Relaxed point defects in Zr3C6Ta2Y2 (R-3m)

Each is one defect in a periodic cell, named by the atoms that it adds and removes. Nearby atoms may have rearranged, and its site needn't be the most stable one. Unless it was free, the lattice is the bulk crystal's, which may come from another functional.

One interstitial He atom (C42HeTa14Y14Zr21, net moment 1 μB), relaxed in r2SCAN with the lattice free:
92
Lattice="-1.6582 -8.6163 -0.0001 6.6328 -5.7441 0 -19.8984 3.8296 19.4947" pbc="T T T"
C 0.001 -9.576 1.368
C 3.317 -9.576 1.367
C -1.657 -6.705 1.367
C 1.659 -6.704 1.368
C 4.975 -6.704 1.368
C 0.002 -3.832 1.367
C 3.318 -3.832 1.368
Ta 1.661 -10.531 2.62
Ta -3.315 -7.662 2.618
Ta -0.002 -7.661 2.621
Ta 3.317 -7.662 2.618
Ta -1.657 -4.79 2.622
Ta 1.659 -4.789 2.618
Ta 0.002 -1.92 2.621
C 0 -11.491 3.836
C -1.656 -8.618 3.836
C 1.659 -8.62 3.836
C -3.316 -5.746 3.835
C 0.001 -5.748 3.835
C -1.656 -2.875 3.835
C -3.315 -0.003 3.833
Zr -3.314 -9.578 5.203
Zr 0.001 -9.576 5.21
Zr -4.973 -6.702 5.204
Zr -1.657 -6.704 5.21
Zr -3.315 -3.832 5.21
Zr 0.001 -3.832 5.21
Zr -4.975 -0.961 5.204
C -1.658 -10.535 6.602
C -6.633 -7.66 6.592
C -3.314 -7.661 6.592
C -4.972 -4.79 6.602
C -1.657 -4.79 6.598
C -6.632 -1.916 6.602
C -3.316 -1.919 6.593
Y -4.974 -8.619 7.922
Y -3.317 -11.491 7.963
Y -6.631 -5.747 7.965
Y -3.315 -5.749 7.963
Y -8.291 -2.876 7.965
Y -4.974 -2.874 7.965
Y -6.63 -0.002 7.963
He -4.973 -8.619 10.188
Y -8.288 -10.534 11.519
Y -9.948 -7.661 11.519
Y -6.649 -7.651 11.55
Y -11.607 -4.809 11.55
Y -8.29 -4.788 11.519
Y -9.93 -1.907 11.549
Y -11.607 0.954 11.519
C -11.603 -8.618 12.888
C -8.292 -8.617 12.889
C -13.264 -5.751 12.888
C -9.948 -5.749 12.889
C -11.606 -2.874 12.886
C -8.286 -2.872 12.888
C -13.269 0 12.889
Zr -9.946 -9.575 14.28
Zr -14.923 -6.704 14.278
Zr -11.606 -6.706 14.28
Zr -13.267 -3.833 14.283
Zr -9.946 -3.833 14.283
Zr -14.925 -0.959 14.28
Zr -11.606 -0.957 14.283
C -13.264 -7.662 15.65
C -14.922 -4.789 15.65
C -11.607 -10.534 15.651
C -11.607 -4.788 15.651
C -16.581 -1.917 15.651
C -13.263 -1.917 15.651
C -14.923 0.955 15.65
Ta -14.925 -8.619 16.866
Ta -16.58 -5.745 16.866
Ta -13.263 -5.748 16.866
Ta -18.24 -2.874 16.866
Ta -14.922 -2.876 16.866
Ta -11.606 -2.874 16.867
Ta -16.58 -0.001 16.867
C -18.239 -6.705 18.118
C -14.923 -6.704 18.118
C -19.896 -3.832 18.118
C -16.581 -3.832 18.118
C -13.265 -3.831 18.119
C -18.239 -0.96 18.118
C -14.922 -0.96 18.118
Zr -16.581 -7.661 19.491
Zr -18.239 -4.789 19.49
Zr -14.923 -4.79 19.491
Zr -19.898 -1.917 19.491
Zr -16.581 -1.917 19.487
Zr -13.265 -1.917 19.49
Zr -18.239 0.955 19.49
